Relaxed crystal structures

PrGaGe (I41md), relaxed in r2SCAN:
{"group": "I4_1md", "cell": {"a": 4.318, "c": 14.457}, "sites": [["Pr", "4a", 0, 0, 0], ["Ga", "4a", 0, 0, 0.4167], ["Ge", "4a", 0, 0, 0.584]]}

AcGaGe (I41md), relaxed in r2SCAN:
{"group": "I4_1md", "cell": {"a": 4.578, "c": 14.7}, "sites": [["Ac", "4a", 0, 0, 0], ["Ga", "4a", 0, 0, 0.4179], ["Ge", "4a", 0, 0, 0.5857]]}

AcGaGe (P3m1), relaxed in r2SCAN:
{"group": "P3m1", "cell": {"a": 4.298, "c": 4.851}, "sites": [["Ac", "1a", 0, 0, 0], ["Ga", "1b", "1/3", "2/3", 0.5815], ["Ge", "1c", "2/3", "1/3", 0.4388]]}

AcGaGe (P-6m2), relaxed in r2SCAN:
{"group": "P-6m2", "cell": {"a": 4.364, "c": 4.633}, "sites": [["Ac", "1a", 0, 0, 0], ["Ga", "1d", "1/3", "2/3", 0.5], ["Ge", "1f", "2/3", "1/3", 0.5]]}

AcInGe (I41md), relaxed in r2SCAN:
{"group": "I4_1md", "cell": {"a": 4.742, "c": 15.441}, "sites": [["Ac", "4a", 0, 0, 0], ["In", "4a", 0, 0, 0.4201], ["Ge", "4a", 0, 0, 0.5895]]}

AcAlGe (I41md), relaxed in r2SCAN:
{"group": "I4_1md", "cell": {"a": 4.561, "c": 14.883}, "sites": [["Ac", "4a", 0, 0, 0], ["Al", "4a", 0, 0, 0.4181], ["Ge", "4a", 0, 0, 0.5857]]}

AcInGe (Imma), relaxed in r2SCAN:
{"group": "Imma", "cell": {"a": 4.712, "b": 4.743, "c": 15.526}, "sites": [["Ac", "4e", 0, 0.25, 0.6344], ["In", "4e", 0, 0.25, 0.045], ["Ge", "4e", 0, 0.25, 0.2143]]}

AcGaGe (Imma), relaxed in r2SCAN:
{"group": "Imma", "cell": {"a": 4.673, "b": 4.497, "c": 14.731}, "sites": [["Ac", "4e", 0, 0.25, 0.6274], ["Ga", "4e", 0, 0.25, 0.0402], ["Ge", "4e", 0, 0.25, 0.2084]]}

AcTlGe (Imma), relaxed in r2SCAN:
{"group": "Imma", "cell": {"a": 4.701, "b": 4.776, "c": 15.844}, "sites": [["Ac", "4e", 0, 0.25, 0.6357], ["Tl", "4e", 0, 0.25, 0.0473], ["Ge", "4e", 0, 0.25, 0.2161]]}

AcAlGe (Imma), relaxed in r2SCAN:
{"group": "Imma", "cell": {"a": 4.661, "b": 4.58, "c": 14.922}, "sites": [["Ac", "4e", 0, 0.25, 0.629], ["Al", "4e", 0, 0.25, 0.0415], ["Ge", "4e", 0, 0.25, 0.2086]]}
